Relaxed structures from a DFT study of B on C's site next to a vacancy of C in SiC (F-43m)

They can include metastable forms and reference structures, such as a clean host or a free molecule. Learned potentials proposed many of the starting structures, and made any amorphous part.

A periodic cell (BC126Si128, charge +1), relaxed in HSE06:
255
Lattice="-8.6976 8.6976 8.6976 8.6976 -8.6976 8.6976 8.6976 8.6976 -8.6976" pbc="T T T"
Si 8.655 6.562 -6.482
Si 6.518 8.704 -6.515
C 5.438 7.608 -5.439
C 5.435 11.958 -5.436
Si 8.697 4.347 -4.335
Si 6.518 6.531 -4.345
Si 8.689 8.704 -4.344
Si 4.345 13.045 -4.344
C 3.262 3.264 -3.263
C 7.611 3.263 -3.263
C 5.44 5.435 -3.266
C 9.785 5.436 -3.263
C 3.262 7.61 -3.263
C 7.613 7.608 -3.265
C 5.436 9.782 -3.263
Si 4.352 2.18 -2.179
Si 8.701 2.177 -2.171
Si 13.048 2.173 -2.172
Si 10.873 4.349 -2.169
Si 2.175 4.351 -2.175
Si 6.524 4.35 -2.173
Si 4.349 6.525 -2.175
Si 8.698 6.524 -2.17
Si 2.174 8.696 -2.175
Si 6.522 8.699 -2.173
Si 4.348 10.875 -2.175
C 3.262 1.093 -1.088
C 7.617 1.095 -1.088
C 11.959 1.087 -1.088
C 1.086 3.265 -1.088
C 5.437 3.264 -1.089
C 9.787 3.264 -1.087
C 3.263 5.437 -1.09
C 7.611 5.437 -1.088
C 1.087 7.609 -1.088
C 5.436 7.61 -1.089
C 3.26 9.784 -1.087
C 7.618 9.775 -1.087
C 5.456 11.934 -1.081
B 3.237 14.098 -1.063
Si 4.366 0.02 -0.01
Si 8.698 0.002 0
Si 13.045 -0.001 0
Si 2.175 2.183 -0.001
Si 6.527 2.179 -0.002
Si 10.872 2.174 0.002
Si 8.699 4.35 0.002
Si 4.349 4.351 -0.002
Si 2.175 6.522 -0.001
Si 6.523 6.524 0
Si 4.349 8.696 0
Si 2.173 10.856 0
C 3.258 -1.055 1.117
C 7.612 -1.085 1.088
C 1.084 1.097 1.09
C 5.438 1.095 1.091
C 9.785 1.086 1.086
C 14.137 1.084 1.085
C 3.262 3.265 1.087
C 7.61 3.263 1.086
C 11.96 3.26 1.088
C 1.088 5.437 1.086
C 5.434 5.437 1.084
C 9.785 5.436 1.088
C 3.262 7.609 1.087
C 7.61 7.61 1.086
C 1.085 9.778 1.089
C 5.435 9.782 1.089
C 3.256 11.939 1.1
C -1.085 11.959 1.099
C -1.076 16.301 1.076
Si 8.698 -2.174 2.175
Si 13.041 -2.174 2.173
Si 2.174 0.031 2.182
Si 6.525 0.001 2.173
Si 10.871 -0.003 2.17
Si -0.003 2.186 2.177
Si 4.349 2.181 2.176
Si 8.697 2.173 2.172
Si 13.046 2.174 2.177
Si 10.872 4.348 2.177
Si -2.177 4.351 2.177
Si 2.174 4.351 2.175
Si 6.52 4.35 2.17
Si -0.001 6.52 2.174
Si 4.349 6.522 2.175
Si 8.697 6.523 2.174
Si -2.176 8.693 2.174
Si 2.175 8.688 2.177
Si 6.525 8.695 2.177
Si -0.001 10.851 2.175
Si 4.356 10.852 2.193
Si 2.234 12.969 2.237
C 3.247 14.144 3.244
C 7.618 -3.262 3.269
C 11.959 -3.261 3.26
C 1.098 -1.094 3.25
C 5.432 -1.086 3.261
C 9.785 -1.088 3.261
C -1.086 1.087 3.26
C 3.26 1.098 3.27
C 7.609 1.087 3.262
C 11.959 1.077 3.253
C 1.086 3.265 3.264
C 5.435 3.264 3.263
C 9.781 3.258 3.258
C -1.087 5.437 3.26
C 3.263 5.437 3.264
C 7.602 5.436 3.253
C 11.958 5.436 3.264
C -3.262 7.612 3.261
C 1.087 7.608 3.263
C 5.436 7.609 3.264
C -1.088 9.784 3.262
C 3.261 9.774 3.27
C -3.261 11.96 3.26
C 1.074 11.959 3.259
C 5.436 11.956 3.263
C -1.078 14.123 3.252
Si 13.044 -4.347 4.347
Si 6.525 -2.175 4.346
Si 10.871 -2.174 4.349
Si 4.348 0.002 4.348
Si 8.695 -0.003 4.347
Si 13.044 0.001 4.349
Si 6.519 2.171 4.345
Si 10.872 2.164 4.337
Si 8.688 4.348 4.333
Si -2.175 6.522 4.348
Si 6.525 6.523 4.347
Si -0.001 8.692 4.35
Si -2.175 10.872 4.349
Si 8.702 -4.347 4.352
Si 2.173 -2.174 4.358
Si -2.178 2.178 4.352
Si 2.173 2.183 4.353
Si 4.349 4.349 4.351
Si -0.003 4.351 4.351
Si 2.173 6.521 4.352
Si 4.351 8.689 4.356
Si 2.184 10.858 4.359
Si 4.355 13.036 4.351
C 7.609 -5.434 5.436
C 5.429 -3.26 5.43
C 9.787 -3.261 5.438
C 3.26 -1.088 5.432
C 7.607 -1.089 5.435
C 1.089 1.084 5.432
C 5.434 1.086 5.436
C 9.783 1.084 5.436
C 11.952 3.236 5.415
C -1.088 3.261 5.436
C 3.262 3.265 5.44
C 7.608 3.259 5.435
C -3.257 5.438 5.431
C 1.085 5.436 5.438
C 5.442 5.438 5.442
C 9.76 5.433 5.411
C -1.087 7.612 5.436
C 3.262 7.607 5.44
C 7.61 7.611 5.439
C -3.26 9.789 5.433
C 1.085 9.785 5.435
C 5.435 9.784 5.438
C 3.259 11.96 5.433
Si 8.695 -6.516 6.523
Si 6.521 -4.349 6.522
Si 4.345 -2.176 6.524
Si 8.697 -2.176 6.522
Si 2.173 -0.001 6.524
Si 6.516 -0.009 6.52
Si -0.003 2.174 6.523
Si 4.345 2.173 6.521
Si 8.678 2.154 6.515
Si -2.18 4.347 6.527
Si 2.171 4.35 6.525
Si 6.52 4.338 6.516
Si 10.848 4.328 6.485
Si -0.004 6.523 6.524
Si 4.347 6.522 6.526
Si 8.707 6.525 6.508
Si -4.342 6.553 6.516
Si -2.166 8.707 6.523
Si 2.175 8.695 6.526
Si 6.524 8.7 6.524
C 7.602 -7.6 7.611
C 5.432 -5.433 7.61
C 3.261 -3.262 7.61
C 7.607 -3.261 7.608
C 1.09 -1.09 7.61
C 5.431 -1.091 7.609
C 3.261 1.087 7.61
C 7.602 1.077 7.61
C 9.771 3.241 7.616
C 1.086 3.26 7.609
C 5.438 3.262 7.612
C -1.09 5.436 7.611
C 3.261 5.436 7.611
C 7.627 5.446 7.624
C -3.244 7.633 7.612
C 1.085 7.611 7.61
C 5.439 7.609 7.612
Si 8.634 4.271 8.637
Si -6.434 6.662 8.607
Si 8.689 -8.667 8.697
Si 6.518 -6.515 8.698
Si 4.347 -4.348 8.7
Si 8.696 -4.346 8.697
Si 2.175 -2.175 8.7
Si 6.52 -2.177 8.698
Si 0.003 -0.003 8.698
Si 4.345 -0.003 8.697
Si 8.694 -0.01 8.697
Si -2.164 2.164 8.697
Si 2.172 2.174 8.697
Si 6.512 2.16 8.687
Si -4.311 4.328 8.721
Si -0.003 4.348 8.697
Si 4.343 4.349 8.696
Si -2.173 6.525 8.698
Si 2.171 6.522 8.696
Si 6.513 6.524 8.698
C 7.608 -5.432 9.785
C 5.433 -3.261 9.786
C 3.262 -1.087 9.786
C 7.608 -1.09 9.785
C 1.088 1.086 9.784
C 5.436 1.088 9.786
C -1.084 3.258 9.788
C 3.261 3.264 9.782
C -3.237 5.433 9.809
C 1.086 5.436 9.784
C 5.437 5.436 9.784
C 3.261 7.608 9.781
Si 4.347 -2.175 10.875
Si 2.174 0.002 10.871
Si 0.002 2.173 10.872
Si 4.345 2.177 10.868
Si -2.16 4.348 10.881
Si 2.172 4.35 10.87
Si 6.509 4.347 10.872
Si -4.335 6.525 10.862
C 1.085 -1.085 11.957
C -1.088 1.087 11.96
C 3.262 1.095 11.952
C 1.087 3.263 11.959
Si 2.173 -2.172 13.045
Si 0 0.001 13.044
Si 4.348 0.009 13.037
Si -2.171 2.171 13.05
Si 2.176 2.179 13.042
C 3.259 -1.065 14.116
C 1.082 1.095 14.131
Si 2.184 0.02 15.203
C 1.057 -1.055 16.311

A periodic cell (BC126Si128, net moment 1 μB), relaxed in HSE06:
255
Lattice="-8.6976 8.6976 8.6976 8.6976 -8.6976 8.6976 8.6976 8.6976 -8.6976" pbc="T T T"
C 7.61 7.615 -7.607
Si 8.693 6.524 -6.518
Si 6.522 8.699 -6.523
C 7.607 5.436 -5.434
C 5.437 11.956 -5.434
Si 6.522 6.519 -4.352
Si 6.521 10.87 -4.345
C 7.617 3.268 -3.268
C 5.433 5.435 -3.265
C 9.809 5.437 -3.286
C 7.616 7.602 -3.269
C 5.44 9.768 -3.266
C 3.27 11.934 -3.271
Si 4.346 2.187 -2.182
Si 8.706 2.187 -2.178
Si 6.526 4.352 -2.181
Si 10.882 4.351 -2.184
Si 4.345 6.519 -2.18
Si 8.711 6.52 -2.188
Si 6.527 8.682 -2.18
Si 4.346 10.849 -2.183
Si 2.201 13.022 -2.148
C 3.254 1.11 -1.095
C 7.621 1.109 -1.089
C 11.958 1.088 -1.089
C 5.436 3.27 -1.092
C 9.794 3.27 -1.093
C 14.13 3.262 -1.091
C 3.253 5.435 -1.096
C 7.62 5.436 -1.096
C 5.436 7.6 -1.091
C 3.26 9.769 -1.088
C 7.626 9.753 -1.093
C 1.078 11.934 -1.079
C 5.475 11.895 -1.09
Si 4.34 0.038 -0.009
Si 8.702 0.021 -0.004
Si 13.046 0 0
Si 2.167 2.187 -0.003
Si 6.527 2.19 -0.002
Si 10.877 2.181 -0.001
Si 4.345 4.352 -0.004
Si 8.706 4.353 -0.002
Si 2.169 6.519 -0.004
Si 6.527 6.518 -0.004
Si 4.347 8.682 -0.001
Si 8.709 8.678 -0.002
Si 2.166 10.848 -0.002
Si 6.542 10.821 -0.007
Si 4.38 12.9 0.032
Si 0.009 13.045 0.004
C 7.614 -1.056 1.102
C 3.249 -1.022 1.094
C 1.08 1.105 1.089
C 5.437 1.108 1.089
C 9.787 1.097 1.088
C 14.132 1.087 1.087
C 3.257 3.27 1.088
C 7.616 3.271 1.087
C 11.963 3.263 1.088
C 1.083 5.435 1.085
C 5.435 5.435 1.086
C 9.792 5.435 1.088
C 3.258 7.6 1.087
C 7.617 7.599 1.088
C 1.083 9.768 1.091
C 5.44 9.761 1.091
C 3.259 11.894 1.126
C -1.086 11.956 1.088
C 1.072 14.138 1.11
Si 4.374 -2.067 2.131
Si 2.167 0.034 2.187
Si 6.53 0.037 2.181
Si 10.868 -0.002 2.17
Si -0.007 2.183 2.178
Si 4.347 2.19 2.178
Si 8.704 2.188 2.177
Si 13.046 2.172 2.176
Si -2.177 4.349 2.177
Si 2.168 4.352 2.178
Si 6.527 4.354 2.178
Si 10.879 4.351 2.18
Si -0.003 6.519 2.173
Si 4.345 6.518 2.179
Si 8.705 6.518 2.18
Si -2.174 8.699 2.173
Si 2.168 8.682 2.179
Si 6.527 8.678 2.178
Si 4.342 10.821 2.193
Si 0.004 10.87 2.172
Si -2.172 13.047 2.172
Si 2.183 13.044 2.156
C 1.093 -1.08 3.257
C 5.451 -1.057 3.264
C 9.773 -1.092 3.255
C 14.133 -1.091 3.258
C -1.087 1.089 3.264
C 3.26 1.109 3.272
C 7.616 1.106 3.267
C 11.957 1.078 3.256
C 1.081 3.268 3.269
C 5.436 3.271 3.267
C 9.792 3.265 3.266
C -1.085 5.436 3.258
C 3.253 5.436 3.271
C 7.616 5.434 3.267
C -3.259 7.615 3.261
C 1.08 7.602 3.267
C 5.436 7.599 3.268
C -1.085 9.786 3.262
C 3.256 9.753 3.278
C 7.612 9.771 3.263
C 5.422 11.92 3.271
C 1.099 11.96 3.257
Si 2.199 -2.164 4.319
Si 6.514 -2.175 4.336
Si 10.864 -2.177 4.34
Si 0.002 0.001 4.348
Si 8.695 0.002 4.346
Si 13.044 -0.008 4.343
Si 10.877 2.168 4.347
Si -2.169 6.524 4.344
Si -2.171 10.881 4.342
Si 2.177 10.866 4.346
Si 0.008 13.048 4.339
Si 4.345 0.02 4.353
Si 2.17 2.187 4.357
Si 6.526 2.188 4.355
Si -4.345 4.347 4.358
Si -0.01 4.35 4.357
Si 4.347 4.353 4.357
Si 8.71 4.352 4.361
Si 2.161 6.52 4.363
Si 6.529 6.518 4.356
Si -0.001 8.698 4.351
Si 4.347 8.678 4.36
Si 8.703 8.688 4.354
Si 6.527 10.851 4.355
C 5.435 -3.263 5.425
C 9.763 -3.264 5.415
C 3.27 -1.085 5.426
C 7.604 -1.092 5.424
C 11.953 -1.094 5.43
C 1.088 1.088 5.437
C 5.437 1.097 5.438
C 9.783 1.082 5.434
C -1.092 3.262 5.448
C 3.256 3.27 5.446
C 7.615 3.265 5.443
C -3.239 5.44 5.421
C 5.437 5.435 5.444
C 9.797 5.431 5.449
C -1.092 7.618 5.441
C 3.256 7.6 5.448
C 7.615 7.605 5.442
C -3.26 9.802 5.429
C 1.088 9.786 5.437
C 5.434 9.772 5.44
C 3.267 11.961 5.423
C 1.063 5.437 5.46
Si 6.519 -4.35 6.518
Si 10.86 -4.348 6.511
Si 4.351 -2.175 6.518
Si 8.689 -2.177 6.515
Si 2.177 -0.001 6.519
Si 6.519 -0.002 6.52
Si 10.867 -0.008 6.519
Si -0.003 2.169 6.526
Si 4.347 2.181 6.528
Si 8.696 2.168 6.528
Si -2.193 4.347 6.532
Si 2.165 4.351 6.533
Si 6.529 4.351 6.53
Si -4.321 6.547 6.511
Si -0.03 6.533 6.548
Si 4.348 6.519 6.531
Si 8.712 6.522 6.533
Si -6.522 8.699 6.524
Si -2.162 8.731 6.515
Si 2.171 8.696 6.526
Si 6.526 8.691 6.528
Si 4.35 10.87 6.519
C 7.603 -7.603 7.61
C 9.776 -5.43 7.605
C 3.268 -3.262 7.605
C 7.604 -3.262 7.605
C 1.099 -1.097 7.605
C 5.433 -1.089 7.606
C 9.779 -1.094 7.605
C 3.26 1.088 7.609
C 7.605 1.078 7.608
C 1.074 3.264 7.616
C 5.437 3.263 7.614
C 3.256 5.435 7.616
C 7.617 5.436 7.616
C 1.077 7.612 7.618
C 5.436 7.607 7.615
C -3.255 7.676 7.598
B -5.354 5.443 7.692
C -1.154 5.443 7.671
Si 8.693 -8.687 8.698
Si 6.519 -6.521 8.697
Si 4.35 -4.348 8.697
Si 8.691 -4.347 8.695
Si 2.182 -2.179 8.697
Si 6.519 -2.176 8.697
Si 4.348 0 8.697
Si 8.692 -0.008 8.695
Si 2.17 2.173 8.699
Si 6.525 2.172 8.697
Si -0.015 4.346 8.707
Si 4.348 4.349 8.699
Si -6.535 6.547 8.726
Si 2.169 6.523 8.7
Si 6.528 6.523 8.7
Si -2.217 6.632 8.722
C 7.605 -5.432 9.784
C 5.435 -3.262 9.785
C 3.266 -1.09 9.785
C 7.607 -1.091 9.784
C 1.091 1.074 9.783
C 5.435 1.087 9.783
C -1.079 3.223 9.771
C 3.258 3.262 9.782
C 1.076 5.435 9.784
C 5.436 5.436 9.784
C 3.257 7.609 9.782
Si -2.214 4.253 10.833
Si 4.352 -2.175 10.877
Si 2.179 -0.007 10.875
Si 0.006 2.153 10.876
Si 4.348 2.177 10.868
Si 2.169 4.348 10.868
Si -0.013 6.523 10.863
Si 4.348 6.522 10.868
C -5.375 5.443 11.893
C -1.143 5.425 11.904
C 3.268 -3.262 11.966
C 1.093 -1.093 11.964
C 3.261 1.095 11.952
C 1.079 3.259 11.951
C 5.435 3.265 11.954
C 3.256 5.436 11.953
Si 4.349 0.011 13.041
Si 2.171 2.174 13.043
Si -4.339 4.346 13.031
Si -0.025 4.34 13.022
Si 4.346 4.351 13.04
Si 2.184 -2.175 13.061
C 3.27 -1.065 14.122
C 1.085 1.09 14.132
C -1.095 3.259 14.126
C 3.256 3.268 14.125
Si -0.003 2.174 15.218
C 1.075 -1.064 16.316

A periodic cell (BC126Si128, charge -1), relaxed in HSE06:
255
Lattice="-8.6976 8.6976 8.6976 8.6976 -8.6976 8.6976 8.6976 8.6976 -8.6976" pbc="T T T"
C 7.614 7.616 -7.607
Si 8.704 6.524 -6.522
Si 6.525 8.699 -6.523
C 5.436 11.955 -5.431
Si 6.525 6.517 -4.359
Si 6.52 10.869 -4.339
C 7.622 3.274 -3.274
C 5.433 5.436 -3.271
C 9.826 5.44 -3.304
C 7.621 7.597 -3.276
C 5.439 9.757 -3.27
C 3.276 11.931 -3.263
Si 4.344 2.197 -2.188
Si 8.708 2.192 -2.18
Si 6.53 4.355 -2.186
Si 10.89 4.353 -2.194
Si 4.342 6.517 -2.185
Si 8.724 6.517 -2.2
Si 6.53 8.673 -2.187
Si 4.353 10.841 -2.176
Si 2.235 13.027 -2.114
C 3.247 1.132 -1.102
C 7.624 1.123 -1.091
C 11.957 1.089 -1.09
C 5.437 3.278 -1.096
C 9.8 3.276 -1.098
C 14.131 3.261 -1.095
C 3.246 5.434 -1.103
C 7.627 5.437 -1.103
C 5.436 7.593 -1.095
C 7.634 9.732 -1.1
C 3.259 9.757 -1.09
C 1.086 11.931 -1.073
C 5.478 11.859 -1.095
Si 0.002 0.011 0.001
Si 8.697 0.03 0.002
Si 13.044 -0.001 0
Si 4.331 0.062 -0.018
Si 2.161 2.197 -0.005
Si 6.528 2.198 -0.003
Si 10.88 2.186 -0.002
Si 4.342 4.356 -0.007
Si 8.711 4.356 -0.005
Si 2.164 6.517 -0.007
Si 6.531 6.515 -0.007
Si 4.347 8.675 -0.002
Si 8.716 8.668 -0.005
Si 2.173 10.841 0.004
Si 6.551 10.799 -0.017
Si 0.02 13.045 0.007
Si 4.504 12.873 0.155
C 3.24 -0.98 1.09
C 7.619 -1.022 1.103
C 1.074 1.118 1.089
C 5.438 1.124 1.089
C 9.791 1.108 1.087
C 14.132 1.087 1.087
C 3.254 3.278 1.088
C 7.62 3.279 1.087
C 11.967 3.266 1.088
C 1.078 5.436 1.084
C 5.435 5.435 1.086
C 9.799 5.435 1.088
C 3.254 7.593 1.087
C 7.621 7.591 1.088
C 5.44 9.745 1.091
C 1.079 9.757 1.09
C 3.254 11.859 1.129
C -1.082 11.956 1.087
C 1.084 14.139 1.109
Si 4.47 -2.025 2.024
Si 2.21 13.041 2.143
Si 2.169 0.047 2.181
Si 10.862 0 2.169
Si 6.538 0.057 2.189
Si -0.01 2.189 2.178
Si 4.346 2.198 2.179
Si 8.71 2.197 2.18
Si 13.047 2.173 2.178
Si -2.18 4.35 2.18
Si 2.163 4.355 2.181
Si 6.53 4.357 2.181
Si 10.886 4.354 2.184
Si -0.01 6.517 2.176
Si 4.342 6.515 2.182
Si 8.711 6.515 2.183
Si -2.174 8.699 2.176
Si 2.162 8.673 2.181
Si 6.528 8.671 2.179
Si 4.332 10.798 2.202
Si 0.01 10.869 2.171
Si -2.169 13.047 2.168
C 9.763 -1.093 3.25
C 1.1 -1.076 3.251
C 14.133 -1.094 3.253
C 5.452 -1.022 3.27
C -1.087 1.09 3.265
C 3.258 1.123 3.275
C 7.623 1.126 3.274
C 11.955 1.077 3.256
C 1.075 3.274 3.273
C 5.436 3.279 3.271
C 9.799 3.271 3.271
C -1.09 5.436 3.263
C 3.246 5.437 3.278
C 7.623 5.433 3.274
C -3.258 7.616 3.265
C 1.073 7.597 3.272
C 5.437 7.591 3.272
C 3.249 9.732 3.285
C -1.084 9.788 3.262
C 7.615 9.758 3.266
C 5.42 11.881 3.281
C 1.108 11.961 3.252
C -1.085 14.134 3.258
Si 2.231 -2.166 4.286
Si 6.502 -2.173 4.309
Si 10.854 -2.177 4.332
Si 0.008 -0.002 4.344
Si 4.351 0.03 4.348
Si 8.693 0.006 4.344
Si 13.043 -0.012 4.34
Si -2.17 10.887 4.338
Si 2.179 10.863 4.343
Si 0.018 13.049 4.33
Si 2.169 2.192 4.359
Si 6.529 2.197 4.361
Si 10.881 2.171 4.354
Si -4.341 4.347 4.369
Si -0.019 4.352 4.367
Si 4.344 4.356 4.362
Si 8.722 4.355 4.373
Si -2.173 6.524 4.355
Si 2.149 6.517 4.375
Si 6.532 6.515 4.362
Si -4.347 8.709 4.351
Si -0.005 8.696 4.356
Si 4.344 8.668 4.367
Si 8.705 8.683 4.356
Si 6.522 10.838 4.354
C 5.435 -3.263 5.414
C 9.746 -3.267 5.397
C 3.276 -1.082 5.418
C 7.599 -1.093 5.414
C 11.949 -1.099 5.424
C 1.089 1.088 5.436
C 5.436 1.109 5.442
C 9.784 1.082 5.435
C -3.24 5.441 5.432
C 5.437 5.435 5.45
C -5.424 7.631 5.435
C -1.098 7.622 5.449
C 7.62 7.6 5.448
C -3.26 9.816 5.423
C 1.087 9.786 5.437
C 5.435 9.759 5.446
C 3.271 11.962 5.414
C -1.097 3.263 5.456
C 3.251 3.276 5.451
C 7.62 3.271 5.45
C 1.045 5.44 5.477
C 9.815 5.429 5.466
C 3.251 7.594 5.455
Si 6.516 -4.35 6.508
Si 10.848 -4.344 6.499
Si 4.354 -2.175 6.507
Si 8.681 -2.177 6.505
Si 2.181 -0.004 6.513
Si 6.518 0 6.513
Si 10.866 -0.012 6.517
Si -0.005 2.165 6.527
Si 4.347 2.186 6.531
Si 8.703 2.171 6.532
Si 2.155 4.353 6.541
Si 6.533 4.354 6.537
Si 4.345 6.516 6.538
Si 8.723 6.521 6.541
Si -4.313 6.55 6.542
Si -6.52 8.702 6.526
Si -2.167 8.745 6.518
Si 2.164 8.694 6.53
Si 6.527 8.685 6.532
Si 4.351 10.868 6.513
Si -2.205 4.344 6.559
Si -0.063 6.532 6.58
C 7.606 -7.605 7.61
C 9.769 -5.423 7.6
C 3.273 -3.263 7.6
C 7.598 -3.261 7.6
C 1.107 -1.104 7.6
C 5.433 -1.088 7.602
C 9.773 -1.099 7.6
C 3.259 1.089 7.608
C 7.605 1.077 7.606
C 1.065 3.265 7.62
C 5.437 3.266 7.618
C 3.251 5.435 7.622
C 7.622 5.436 7.622
C -7.611 7.631 7.622
C 1.069 7.616 7.624
C 5.436 7.604 7.62
C -3.259 7.717 7.589
C -1.201 5.456 7.717
B -5.293 5.416 7.753
Si 6.519 -6.521 8.695
Si 4.353 -4.348 8.694
Si 8.685 -4.344 8.692
Si 2.189 -2.182 8.694
Si 6.516 -2.176 8.693
Si 4.349 0 8.695
Si 8.689 -0.012 8.694
Si 2.164 2.171 8.699
Si 6.527 2.173 8.697
Si -0.041 4.343 8.717
Si 4.345 4.349 8.702
Si 2.158 6.522 8.703
Si 6.531 6.522 8.703
Si -6.504 6.55 8.734
Si -2.324 6.673 8.818
C 7.6 -5.429 9.784
C 5.435 -3.262 9.785
C 3.271 -1.093 9.785
C 7.602 -1.094 9.784
C 1.098 1.061 9.783
C 5.436 1.088 9.783
C -1.068 3.183 9.769
C 3.254 3.261 9.782
C 1.065 5.435 9.783
C 5.436 5.436 9.784
C 3.253 7.61 9.781
Si -2.308 4.199 10.738
Si 4.355 -2.175 10.88
Si 2.184 -0.012 10.876
Si 0.006 2.14 10.87
Si 4.346 2.177 10.868
Si 2.159 4.348 10.864
Si -0.039 6.525 10.851
Si 4.345 6.522 10.865
C -5.329 5.456 11.845
C 1.073 3.255 11.945
C 5.435 3.269 11.949
C -1.189 5.41 11.857
C 3.251 5.436 11.947
C 3.273 -3.261 11.97
C 1.099 -1.098 11.968
C 3.261 1.093 11.954
Si 2.166 2.177 13.04
Si -4.329 4.343 13.005
Si -0.056 4.34 12.99
Si 4.343 4.354 13.033
Si 2.192 -2.177 13.071
C 1.085 1.09 14.131
C -1.101 3.255 14.119
C 3.251 3.275 14.118
Si -0.007 2.177 15.212
